Relaxed structures: Fm-3m Cu(110) on Pn-3m Cu2O(110)

3 cells of Cu(110) on 1 of Cu2O(110), with [1-1-2] along [001]; the film is strained by −3.0% and −3.0% in the plane and +3.1% along its normal. The learned potential PET-MAD placed the film on the substrate, for up to three pairs of terminations. DFT then relaxed up to 6 Å on each side of the interface, with the rest of the substrate held and the rest of the film rigid, and the same atoms of each slab alone.

The interface (Cu62O16), relaxed in r2SCAN+rVV10:
78
Lattice="4.2398 0 0 0 5.996 0 0 0 50.4" pbc="T T F"
Cu 1.817 3.002 7.583
O 0.049 3.002 8.235
O 2.245 0.005 8.265
Cu 3.363 1.411 8.394
Cu 3.365 4.595 8.398
Cu 1.143 0.005 9.712
Cu 0.923 2.997 9.898
O 0.05 0.005 11.212
Cu 3.244 4.486 11.249
Cu 3.24 1.518 11.255
O 2.153 3.004 11.278
Cu 1.06 0 12.734
Cu 1.06 2.998 12.734
O 2.12 0 14.233
Cu 3.18 1.499 14.233
O 0 2.998 14.233
Cu 3.18 4.497 14.233
Cu 1.06 0 15.732
Cu 1.06 2.998 15.732
O 0 0 17.231
Cu 3.18 1.499 17.231
O 2.12 2.998 17.231
Cu 3.18 4.497 17.231
Cu 1.06 0 18.73
Cu 1.06 2.998 18.73
O 2.12 0 20.229
Cu 3.18 1.499 20.229
O 0 2.998 20.229
Cu 3.18 4.497 20.229
Cu 1.06 0 21.728
Cu 1.06 2.998 21.728
O 0 0 23.227
Cu 3.18 1.499 23.227
O 2.12 2.998 23.227
Cu 3.18 4.497 23.227
Cu 1.06 0 24.726
Cu 1.06 2.998 24.726
Cu 3.235 1.502 26.155
Cu 3.225 4.477 26.171
O 2.193 5.993 26.152
O 0.054 2.991 26.261
Cu 0.945 5.992 27.494
Cu 0.923 2.966 27.88
O 3.856 5.954 28.737
Cu 2.831 4.456 29.097
Cu 2.844 1.427 29.259
O 1.819 2.956 29.474
Cu 0.882 5.873 30.186
Cu 1.476 3.731 31.331
Cu 0.023 1.775 31.444
Cu 2.916 5.745 31.43
Cu 2.164 1.746 32.667
Cu 3.603 3.744 32.672
Cu 0.794 5.723 32.659
Cu 1.487 3.734 33.949
Cu 0.057 1.738 33.976
Cu 2.906 5.738 33.994
Cu 2.18 1.74 35.265
Cu 3.601 3.739 35.27
Cu 0.782 5.732 35.259
Cu 0.065 1.737 36.554
Cu 1.48 3.738 36.55
Cu 2.896 5.737 36.56
Cu 2.187 1.738 37.848
Cu 3.601 3.737 37.848
Cu 0.774 5.735 37.848
Cu 0.067 1.738 39.124
Cu 1.481 3.737 39.124
Cu 2.894 5.735 39.124
Cu 2.188 1.74 40.399
Cu 3.601 3.739 40.399
Cu 0.775 5.738 40.399
Cu 0.067 1.739 41.714
Cu 1.48 3.737 41.714
Cu 2.893 5.736 41.714
Cu 2.185 1.738 42.914
Cu 3.599 3.737 42.914
Cu 0.772 5.736 42.914

The strained slab of Fm-3m Cu(110) alone (Cu30), relaxed in r2SCAN+rVV10:
30
Lattice="4.2398 0 0 0 5.996 0 0 0 25.6" pbc="T T F"
Cu 0.071 1.733 7.03
Cu 1.485 3.731 7.03
Cu 2.898 5.73 7.03
Cu 2.191 1.733 8.23
Cu 3.605 3.732 8.23
Cu 0.778 5.73 8.23
Cu 0.071 1.733 9.575
Cu 1.485 3.731 9.575
Cu 2.898 5.73 9.575
Cu 2.191 1.733 10.856
Cu 3.605 3.731 10.856
Cu 0.778 5.73 10.856
Cu 0.072 1.732 12.154
Cu 1.485 3.731 12.155
Cu 2.898 5.73 12.154
Cu 2.192 1.732 13.44
Cu 3.605 3.731 13.44
Cu 0.778 5.73 13.44
Cu 0.072 1.732 14.716
Cu 1.485 3.731 14.716
Cu 2.898 5.73 14.716
Cu 2.192 1.735 15.991
Cu 3.606 3.733 15.991
Cu 0.779 5.732 15.991
Cu 0.071 1.733 17.306
Cu 1.484 3.732 17.306
Cu 2.897 5.73 17.306
Cu 2.19 1.733 18.506
Cu 3.603 3.731 18.506
Cu 0.776 5.73 18.506
